Relaxed surfaces of Ru3Os3MgAl2Si7 (P-1)

Miller indices refer to the conventional cell with roughly a = 9.4 Å, b = 6.7 Å, c = 8.0 Å, alpha = 103.2°, beta = 106.4°, gamma = 100.3°. A slab's termination, or an adsorbate's site, needn't be the most stable one. Unless it was free, the lattice is the bulk crystal's, which may come from another functional.

A (10-1) slab (8 Al, 4 Mg, 12 Os, 12 Ru and 28 Si atoms), relaxed in r2SCAN+rVV10:
64
Lattice="6.6577 0 0 -3.1679 9.8452 0 0 0 28.0927" pbc="T T F"
Mg 3.26 3.011 7.301
Si 0.35 1.399 7.724
Al 1.271 9.778 7.963
Si 2.129 5.472 8.146
Ru 4.14 6.547 8.457
Si -1.283 4.592 8.56
Ru 0.994 3.549 8.675
Os 2.406 0.939 8.896
Os 5.146 2.261 9.137
Si -1.057 8.403 9.343
Os 3.324 9.43 9.274
Si 2.144 7.412 9.481
Ru 0.101 6.296 9.644
Si 3.011 3.012 9.971
Si 0.535 1.733 10.361
Al 4.206 0.385 10.643
Al 4.029 5.852 10.734
Si 1.133 4.472 10.898
Si 5.272 3.167 11.329
Si 2.959 8.618 11.54
Ru -1.609 9.749 11.583
Si -0.41 7.624 11.694
Os 1.837 6.621 12.002
Os 3.123 3.906 12.172
Os -0.691 5.281 12.324
Ru 0.636 2.636 12.646
Si 2.859 1.614 12.932
Ru 0.987 9.376 13.022
Si 6.245 0.599 13.08
Al 3.871 6.088 13.42
Si 1.325 4.811 13.74
Mg -1.649 8.87 14.033
Mg 4.983 3.446 14.06
Si 2.008 7.505 14.352
Al -0.538 6.228 14.672
Si 0.256 1.872 15.013
Ru 2.346 2.94 15.07
Si 3.642 0.856 15.161
Ru 2.697 9.68 15.447
Os 4.024 7.035 15.769
Os 0.21 8.41 15.921
Os 1.496 5.695 16.091
Si 3.743 4.692 16.399
Ru 4.942 2.567 16.51
Si 0.374 3.698 16.552
Si -1.939 9.149 16.763
Si 2.2 7.844 17.195
Al 2.295 2.086 17.45
Al -0.696 6.464 17.359
Si 5.966 0.738 17.732
Si 0.323 9.304 18.122
Ru 3.232 6.02 18.449
Si 1.189 4.904 18.611
Si 4.39 3.913 18.75
Os 0.009 2.886 18.819
Os 1.355 0.21 18.956
Os 4.095 1.532 19.196
Ru 2.339 8.767 19.418
Si -2.041 7.724 19.533
Ru -0.807 5.769 19.636
Si 1.204 6.843 19.947
Al 2.062 2.538 20.129
Si 6.151 1.072 20.369
Mg 0.073 9.304 20.792

A (10-1) slab (8 Al, 4 Mg, 12 Os, 12 Ru and 28 Si atoms), relaxed in r2SCAN+rVV10 with the first 24 atoms held:
64
Lattice="6.6577 0 0 -3.1679 9.8452 0 0 0 27.8112" pbc="T T F"
Si 2.962 8.621 11.613
Ru -1.627 9.736 11.615
Si -0.414 7.603 11.785
Os 1.84 6.604 12.011
Os 3.139 3.915 12.153
Os -0.678 5.265 12.351
Ru 0.66 2.631 12.675
Si 2.872 1.62 12.928
Ru 0.982 9.373 13.035
Si 6.227 0.62 13.102
Al 3.888 6.111 13.404
Si 1.338 4.806 13.756
Mg 4.984 3.424 14.056
Mg -1.651 8.892 14.074
Si 1.995 7.51 14.374
Al -0.555 6.205 14.726
Si 0.274 1.85 15.027
Ru 2.351 2.943 15.094
Si 3.629 0.851 15.202
Ru 2.673 9.685 15.455
Os 4.011 7.051 15.779
Os 0.194 8.401 15.977
Os 1.493 5.712 16.119
Si 3.747 4.713 16.345
Mg 0.019 7.213 7.214
Mg 3.263 3.019 7.284
Si 0.342 1.391 7.734
Al 1.306 9.827 7.878
Si 2.123 5.5 8.002
Ru 4.167 6.582 8.436
Si -1.285 4.598 8.537
Ru 1.013 3.55 8.663
Os 2.394 0.922 8.932
Os 5.136 2.264 9.125
Os 3.314 9.433 9.311
Si -1.119 8.401 9.491
Si 2.18 7.367 9.553
Ru 0.111 6.293 9.701
Si 3.014 3.027 9.953
Si 0.536 1.758 10.363
Al 4.222 0.336 10.612
Al 4.072 5.83 10.719
Si 1.138 4.451 10.901
Si 5.281 3.16 11.332
Ru 4.937 2.566 16.513
Si 0.371 3.709 16.572
Si -1.947 9.16 16.793
Si 2.198 7.865 17.223
Al -0.707 6.456 17.376
Al 2.291 2.116 17.455
Si 5.96 0.736 17.748
Si 0.287 9.215 18.297
Ru 3.255 6.012 18.433
Si 1.195 4.946 18.647
Si 4.376 3.908 18.719
Os 0.002 2.916 18.819
Os 1.361 0.247 18.953
Os 4.077 1.538 19.163
Ru 2.373 8.757 19.415
Ru -0.827 5.757 19.64
Si -2.037 7.738 19.563
Si 1.054 6.99 19.975
Al 2.053 2.535 20.141
Si 6.1 1.085 20.348

A (010) slab (8 Al, 4 Mg, 12 Os, 12 Ru and 28 Si atoms), relaxed in r2SCAN+rVV10:
64
Lattice="7.9864 0 0 -2.6442 8.976 0 0 0 25.8768" pbc="T T F"
Si 5.098 2.678 7.211
Mg 0.317 1.454 7.448
Si 2.638 3.426 7.39
Si 1.417 7.866 7.419
Al 4.428 7.369 7.555
Al -0.982 5.631 7.736
Os 5.804 0.528 7.774
Os 4.614 4.885 7.819
Ru 3.025 1.064 8.107
Ru 1.58 5.49 8.119
Si -0.683 8.411 9.423
Si 0.621 3.903 9.522
Si 4.744 1.54 9.696
Si 3.357 5.951 9.726
Ru 3.132 3.464 9.791
Si 5.636 4.126 9.814
Os 1.78 7.96 9.791
Si 4.262 8.699 9.822
Os 5.781 6.701 9.906
Si 1.573 1.735 9.991
Ru 7.142 2.192 10.023
Si 0.243 6.231 10.083
Ru 0.672 0.259 11.613
Ru -0.749 4.779 11.625
Os 5.522 0.759 11.823
Os 4.349 5.091 11.814
Si 4.055 2.648 11.875
Al 2.825 7.145 11.897
Mg 1.765 4.173 12.016
Al 0.491 8.668 11.976
Si -0.683 2.318 12.392
Si 5.974 6.813 12.371
Si 1.465 1.607 13.485
Si 0.15 6.087 13.506
Al 5.634 4.232 13.901
Mg 4.359 8.728 13.861
Si 4.714 1.277 14.002
Al 3.299 5.755 13.979
Os 3.247 3.166 14.053
Os 1.775 7.81 14.063
Ru 0.111 3.665 14.264
Ru -1.113 8.122 14.252
Si 5.882 6.67 15.794
Ru 1.627 1.733 15.854
Si 7.196 2.19 15.885
Os 0.344 6.2 15.971
Ru 5.637 0.461 16.086
Si 1.862 4.201 16.055
Os 4.344 4.94 16.086
Si 0.488 8.774 16.063
Si 4.024 2.385 16.181
Si 2.768 6.95 16.15
Si 0.162 0.021 16.354
Si -1.179 4.489 16.454
Ru 5.743 2.861 17.77
Ru 4.544 7.41 17.758
Os 2.965 3.396 18.103
Al -0.88 7.27 18.141
Os 1.51 8.016 18.058
Al 1.696 5.531 18.322
Mg 0.466 2.471 18.428
Si 6.13 0.498 18.487
Si 4.708 5.034 18.458
Si 3.671 1.246 18.666

A (20-1) slab (12 Al, 6 Mg, 18 Os, 18 Ru and 42 Si atoms), relaxed in r2SCAN+rVV10:
96
Lattice="6.6577 0 0 -1.3446 15.1654 0 0 0 26.6874" pbc="T T F"
Al -0.41 6.217 7.33
Si 2.249 13.694 7.445
Ru 4.94 2.089 7.455
Ru 0.998 9.622 7.485
Si 4.808 15.098 7.527
Si 0.292 3.227 7.621
Si 2.123 7.462 7.648
Si 2.858 10.853 7.647
Mg 4.995 8.943 7.792
Al 2.447 1.219 7.962
Si 3.824 4.122 8.029
Si -0.166 11.65 8.028
Os 1.577 5.088 8.32
Ru 4.222 12.619 8.281
Os 0.133 14.044 8.419
Os 4.145 6.468 8.596
Os 3.003 15.127 9.273
Os 0.201 1.353 9.481
Os 0.303 7.537 9.463
Ru 2.824 8.897 9.578
Si 4.559 2.36 9.755
Si 0.562 9.925 9.787
Al 5.977 5.189 9.88
Si 3.904 10.903 9.939
Mg 1.939 12.739 9.939
Si 1.275 3.36 9.951
Si 4.989 14.107 10.225
Si 2.322 6.53 10.287
Al 2.205 0.224 10.501
Si 4.832 7.885 10.463
Ru 3.36 4.337 10.553
Ru -0.683 11.842 10.589
Ru 5.967 3.348 11.651
Ru 1.921 10.875 11.718
Si 0.424 7.28 11.809
Al 3.096 14.872 11.754
Si 0.335 1.078 11.981
Si 2.945 8.656 11.977
Si 1.412 4.261 12.185
Si 4.029 11.836 12.174
Mg 3.345 2.424 12.324
Al -0.724 9.988 12.351
Si 4.694 5.25 12.516
Si 0.731 12.837 12.519
Ru 2.472 6.267 12.756
Os 5.147 13.838 12.754
Os 4.953 7.642 12.867
Os 2.347 0.023 13.046
Os 1.143 8.762 13.642
Os 5.195 1.143 13.821
Ru 1.018 2.518 13.931
Os 3.656 10.112 13.934
Si 5.454 3.535 14.171
Si 1.415 11.113 14.168
Al 2.869 13.962 14.336
Mg 0.145 6.361 14.364
Si 2.078 4.524 14.503
Si 4.774 12.114 14.514
Si 0.545 0.129 14.711
Si 3.155 7.707 14.706
Si 3.065 1.505 14.878
Al 5.707 9.079 14.933
Ru 4.181 5.438 15.036
Ru 0.225 13.075 14.969
Ru 0.13 4.448 16.134
Ru 2.828 12.109 16.099
Si 5.316 0.9 16.224
Al 1.285 8.561 16.186
Si 1.168 2.255 16.4
Si 3.814 9.844 16.463
Si 2.215 5.425 16.737
Mg 0.207 11.212 16.748
Si 4.899 13.047 16.748
Al 4.171 3.596 16.808
Si 5.589 6.425 16.932
Si 1.584 14.025 16.901
Ru -0.679 15.054 17.109
Os 3.187 1.248 17.224
Os 3.289 7.432 17.206
Os 5.8 8.823 17.414
Os 6.003 2.317 18.092
Os 2.012 9.907 18.269
Os 1.913 3.698 18.367
Ru 4.581 11.332 18.407
Si -0.334 4.663 18.659
Al 1.042 7.566 18.725
Si 2.311 12.301 18.66
Mg 3.808 15.008 18.896
Si 1.367 1.323 19.039
Si -0.713 13.098 19.04
Si 3.198 5.558 19.066
Ru 5.208 6.697 19.233
Si 3.995 8.852 19.161
Si -0.104 10.257 19.242
Ru 1.147 14.329 19.203
Al 3.9 2.568 19.358

A (1-10) slab (8 Al, 4 Mg, 12 Os, 12 Ru and 28 Si atoms), relaxed in r2SCAN+rVV10 with the first 27 atoms held:
64
Lattice="7.9864 0 0 3.8222 9.6101 0 0 0 25.7009" pbc="T T F"
Al 1.791 0.3 10.641
Si 7.312 7.51 10.711
Os 4.46 3.198 10.859
Ru 4.256 0.159 11.284
Os 5.527 5.956 11.296
Ru 8.677 5.439 11.464
Os 11.228 9.252 11.453
Os 8.473 2.4 11.889
Si 9.443 7.699 12.037
Al 3.156 5.298 12.107
Si 6.032 1.695 12.164
Si 2.932 2.109 12.261
Si 4.701 7.781 12.645
Al 5.415 3.998 13.056
Si 3.335 0.091 13.442
Mg 6.963 6.496 13.511
Si 0.251 0.484 13.564
Si 8.613 4.111 13.673
Ru 9.622 9.393 13.792
Os 4.425 5.948 14.247
Ru 9.466 6.358 14.201
Os 6.988 2.449 14.347
Ru 1.947 2.04 14.393
Ru 5.613 8.615 14.803
Si 2.8 4.286 14.922
Si 3.176 7.913 15.031
Mg 4.45 1.902 15.083
Al 7.055 1.236 7.249
Mg 8.379 3.868 7.388
Si 8.627 7.147 7.652
Si 5.558 7.273 7.898
Si 2.072 1.427 8.018
Ru 3.154 6.744 8.077
Ru 2.961 3.554 8.424
Os 5.998 3.095 8.464
Os 4.402 9.295 8.529
Ru 7.214 8.861 8.658
Si 4.337 1.491 9.01
Si 4.743 5.122 9.047
Ru 7.142 5.819 8.969
Si 9.556 5.474 9.163
Mg 9.805 8.864 9.176
Al 7.564 1.64 9.712
Si 3.974 7.383 10.151
Si 2.017 3.527 10.496
Si 6.906 3.923 10.555
Si 8.079 8.29 15.161
Al 6.09 4.442 15.475
Si 6.71 0.626 15.919
Si 8.501 6.263 16.394
Si 1.935 0.704 16.62
Al 8.246 2.99 16.568
Si 5.373 6.7 16.585
Os 2.956 5.992 16.711
Ru 2.792 2.959 17.035
Os 3.963 8.779 17.122
Os 5.827 2.446 17.291
Ru 7.233 8.265 17.263
Os 6.978 5.061 17.621
Si 4.107 0.87 17.707
Si 4.574 4.539 17.795
Al 9.677 7.943 17.908
Si 9.395 4.679 18.037
Si 7.191 0.888 18.333

A (100) slab (8 Al, 4 Mg, 12 Os, 12 Ru and 28 Si atoms), relaxed in r2SCAN+rVV10:
64
Lattice="6.6577 0 0 -1.8233 7.7755 0 0 0 32.1367" pbc="T T F"
Si 1.275 1.814 7.452
Al 5.492 3.697 7.561
Os 3.382 2.615 8.112
Si 3.886 0.332 8.343
Si 2.82 4.989 8.798
Os 0.82 3.594 8.988
Mg -0.249 6.011 9.114
Al 5.709 1.759 9.379
Ru 1.64 0.766 9.512
Ru 3.788 7.024 9.802
Os 4.678 4.056 10.291
Si 2.676 2.716 10.456
Si 1.652 7.46 10.652
Ru 2.164 5.072 11.188
Si 0.135 3.766 11.321
Si 0.32 0.38 11.53
Si 4.399 5.808 11.935
Si 4.568 2.516 12.105
Ru 2.534 1.104 12.335
Si 1.066 6.446 12.72
Si 2.042 3.498 13.029
Os 0.032 2.178 13.177
Mg 4.847 0.26 13.616
Ru -1.013 6.899 13.739
Al -0.944 4.378 14.128
Ru 3.052 5.472 14.093
Os 3.851 2.645 14.474
Si 1.841 1.184 14.728
Si 0.974 6.007 15.058
Os 1.322 3.577 15.484
Al 5.941 2.113 15.7
Si 4.253 6.643 15.876
Si 3.584 4.256 16.26
Al 3.72 1.011 16.437
Os -0.143 7.323 16.653
Si 0.205 4.893 17.079
Si 1.162 1.94 17.409
Os 5.81 0.479 17.663
Ru 4.785 5.428 18.044
Al 2.124 6.522 18.009
Ru 2.193 4.001 18.398
Mg 4.813 2.864 18.521
Os 2.97 0.946 18.959
Si -0.863 7.402 19.108
Si 0.113 4.454 19.416
Ru 0.468 2.02 19.802
Si 5.092 0.608 20.031
Si 3.439 5.091 20.202
Si 2.683 2.744 20.606
Si 1.045 7.133 20.816
Ru -0.985 5.827 20.948
Si -0.473 3.439 21.484
Si 0.326 0.408 21.681
Os 3.159 6.844 21.845
Ru 4.049 3.876 22.335
Ru 1.363 2.358 22.625
Al 3.951 1.365 22.758
Mg 1.428 4.888 23.023
Os 0.36 7.306 23.149
Si 5.017 5.91 23.339
Si 5.774 2.792 23.794
Os 6.278 0.509 24.025
Al 2.346 7.203 24.576
Si 1.728 1.31 24.684

A (10-1) slab (12 Al, 6 Mg, 18 Os, 18 Ru and 42 Si atoms), relaxed in r2SCAN+rVV10 with the first 40 atoms held:
96
Lattice="6.6577 0 0 -3.1679 9.8452 0 0 0 34.9383" pbc="T T F"
Si 6.227 0.62 13.084
Al 3.888 6.111 13.386
Si 1.338 4.806 13.737
Mg 4.984 3.424 14.037
Mg -1.651 8.892 14.056
Si 1.995 7.51 14.356
Al -0.555 6.205 14.707
Si 0.274 1.85 15.009
Ru 2.351 2.943 15.076
Si 3.629 0.851 15.184
Ru 2.673 9.685 15.437
Os 4.011 7.051 15.761
Os 0.194 8.401 15.958
Os 1.493 5.712 16.101
Si 3.747 4.713 16.327
Ru 4.96 2.58 16.496
Si 0.371 3.695 16.498
Si -1.947 9.173 16.768
Si 2.212 7.905 17.199
Al 2.293 2.105 17.485
Al -0.783 6.523 17.453
Si 5.956 0.723 17.74
Si 0.289 9.301 18.17
Si 1.138 4.934 18.44
Ru 3.207 6.049 18.443
Si 4.421 3.915 18.612
Os 0.017 2.916 18.838
Os 1.316 0.228 18.98
Os 4.156 1.577 19.178
Ru 2.326 8.789 19.502
Si -2.119 7.778 19.755
Ru -0.841 5.686 19.862
Si 1.235 6.778 19.929
Al 2.065 2.424 20.231
Si 6.172 1.118 20.583
Mg 3.183 5.204 20.901
Mg -0.007 9.582 20.883
Si 0.172 3.823 21.201
Al 4.279 2.518 21.553
Si 1.941 8.008 21.854
Mg 3.262 3.009 7.298
Si 0.351 1.395 7.723
Al 1.274 9.776 7.962
Si 2.13 5.473 8.145
Ru 4.141 6.548 8.454
Si -1.279 4.593 8.553
Ru 0.997 3.549 8.674
Os 2.406 0.936 8.895
Os 5.149 2.26 9.133
Os 3.322 9.428 9.28
Si -1.058 8.402 9.35
Si 2.146 7.409 9.489
Ru 0.1 6.296 9.648
Si 3.013 3.008 9.968
Si 0.537 1.73 10.361
Al 4.207 0.381 10.639
Al 4.038 5.843 10.723
Si 1.138 4.474 10.894
Si 5.28 3.172 11.32
Si 2.96 8.621 11.551
Ru -1.61 9.748 11.589
Si -0.412 7.623 11.703
Os 1.839 6.62 12.003
Os 3.128 3.905 12.166
Os -0.683 5.277 12.329
Ru 0.644 2.637 12.645
Si 2.862 1.613 12.931
Ru 0.981 9.377 13.026
Ru -2.639 9.097 21.913
Si -1.352 7.015 22.007
Ru 0.866 5.992 22.294
Os 2.193 3.352 22.609
Os 5.039 4.724 22.772
Os -0.329 2.009 22.935
Si 1.922 1.006 23.235
Ru -0.048 8.726 23.349
Si 5.207 0.008 23.387
Si 2.887 5.456 23.619
Si 0.372 4.155 24.044
Al 4.13 2.786 24.215
Al 3.96 8.248 24.299
Si 0.972 6.899 24.578
Si -1.503 5.621 24.971
Ru 1.409 2.333 25.291
Si 6.021 1.22 25.449
Si 2.568 0.227 25.588
Os 1.677 9.045 25.659
Os 3.019 6.369 25.805
Os -0.896 7.692 26.044
Ru 0.513 5.08 26.264
Si 2.789 4.036 26.386
Ru 4.027 2.08 26.485
Si -0.621 3.155 26.794
Al 3.726 8.698 26.977
Si 1.159 7.234 27.215
Mg -1.752 5.619 27.64
